Relaxed structures: Cu(001) on SiO2(0001) (quartz structure)

The metal film is strained to fit the substrate, and the learned potential PET-MAD placed it. DFT then relaxed the substrate's upper half and the film's two nearest planes, with the rest of the film rigid.

The substrate's slab alone (54 O and 27 Si atoms), relaxed in r2SCAN+rVV10:
81
Lattice="-2.4364 4.2199 0 -9.7456 -8.4399 0 0 0 32.8544" pbc="T T F"
O -9.951 -4.5 5.5
O -7.515 -0.28 5.5
O -2.642 -0.28 5.5
O -7.899 -6.153 5.584
O -5.462 -1.933 5.584
O -3.026 2.287 5.584
O -9.962 -7.763 5.731
O -7.525 -3.543 5.731
O -5.089 0.677 5.731
Si -8.489 -4.767 6.125
Si -6.052 -0.547 6.125
Si -1.179 -0.547 6.125
Si -10.864 -3.343 6.151
Si -5.991 -3.343 6.151
Si -3.554 0.877 6.151
O -8.633 -4.883 7.739
O -6.196 -0.663 7.739
O -1.324 -0.663 7.739
O -10.732 -3.395 7.778
O -5.859 -3.395 7.778
O -3.423 0.825 7.778
Si -9.812 -4.351 8.711
Si -7.375 -0.131 8.711
Si -2.503 -0.131 8.711
O -10.775 -5.514 9.27
O -8.338 -1.294 9.27
O -3.466 -1.294 9.27
O -9.106 -3.663 9.984
O -4.233 -3.663 9.984
O -1.797 0.557 9.984
Si -8.447 -2.298 10.525
Si -3.575 -2.298 10.525
Si -1.138 1.922 10.525
O -9.405 -6.737 11.128
O -6.968 -2.517 11.128
O -4.532 1.703 11.128
O -6.96 -5.953 11.707
O -4.524 -1.733 11.707
O -2.087 2.487 11.707
Si -8.44 -6.179 12.306
Si -6.004 -1.959 12.306
Si -3.567 2.261 12.306
O -8.932 -4.77 12.927
O -6.495 -0.551 12.927
O -1.623 -0.55 12.927
O -8.433 -7.302 13.474
O -5.997 -3.083 13.473
O -3.561 1.138 13.474
Si -9.93 -4.238 14.089
Si -5.057 -4.238 14.089
Si -2.62 -0.018 14.089
O -10.777 -5.5 14.622
O -8.341 -1.28 14.622
O -3.468 -1.28 14.622
O -9.14 -3.632 15.357
O -4.267 -3.632 15.357
O -1.831 0.588 15.357
Si -8.599 -2.217 15.905
Si -3.727 -2.217 15.905
Si -1.29 2.003 15.905
O -9.749 -6.758 16.838
O -7.313 -2.538 16.838
O -4.877 1.682 16.838
O -7.207 -5.668 16.873
O -4.77 -1.448 16.873
O -2.334 2.772 16.873
Si -9.64 -6.838 18.464
Si -7.186 -5.49 18.487
Si -7.203 -2.618 18.464
Si -4.749 -1.271 18.487
Si -4.767 1.602 18.464
Si -2.313 2.949 18.487
O -11.482 -4.046 18.89
O -6.61 -4.046 18.89
O -4.173 0.174 18.89
O -8.683 -5.673 19.025
O -6.246 -1.453 19.025
O -3.81 2.767 19.025
O -8.663 -2.405 19.113
O -3.79 -2.405 19.113
O -1.353 1.815 19.113

The strained film alone (40 Cu atoms), relaxed in r2SCAN+rVV10:
40
Lattice="-2.4364 4.2199 0 -9.7456 -8.4399 0 0 0 32.8544" pbc="T T F"
Cu -9.24 -7.639 21.253
Cu -10.458 -5.529 21.253
Cu -8.265 -4.263 21.253
Cu -6.072 -2.997 21.253
Cu -9.483 -2.153 21.253
Cu -3.88 -1.731 21.253
Cu -7.291 -0.887 21.253
Cu -1.687 -0.465 21.253
Cu -5.098 0.379 21.253
Cu -2.905 1.645 21.253
Cu -8.752 -5.95 23.024
Cu -6.559 -4.684 23.024
Cu -9.97 -3.84 23.024
Cu -4.366 -3.418 23.024
Cu -7.777 -2.574 23.024
Cu -5.584 -1.308 23.024
Cu -3.391 -0.042 23.024
Cu -1.199 1.224 23.024
Cu -4.61 2.068 23.024
Cu -2.417 3.334 23.024
Cu -9.238 -7.637 24.865
Cu -10.456 -5.527 24.865
Cu -8.264 -4.261 24.865
Cu -6.071 -2.995 24.865
Cu -9.482 -2.151 24.865
Cu -3.878 -1.729 24.865
Cu -7.289 -0.885 24.865
Cu -1.685 -0.463 24.865
Cu -5.096 0.381 24.865
Cu -2.904 1.647 24.865
Cu -8.751 -5.949 26.646
Cu -6.558 -4.683 26.646
Cu -9.969 -3.839 26.646
Cu -4.365 -3.417 26.646
Cu -7.776 -2.573 26.646
Cu -5.584 -1.307 26.646
Cu -3.391 -0.041 26.646
Cu -1.198 1.225 26.646
Cu -4.609 2.069 26.646
Cu -2.416 3.335 26.646
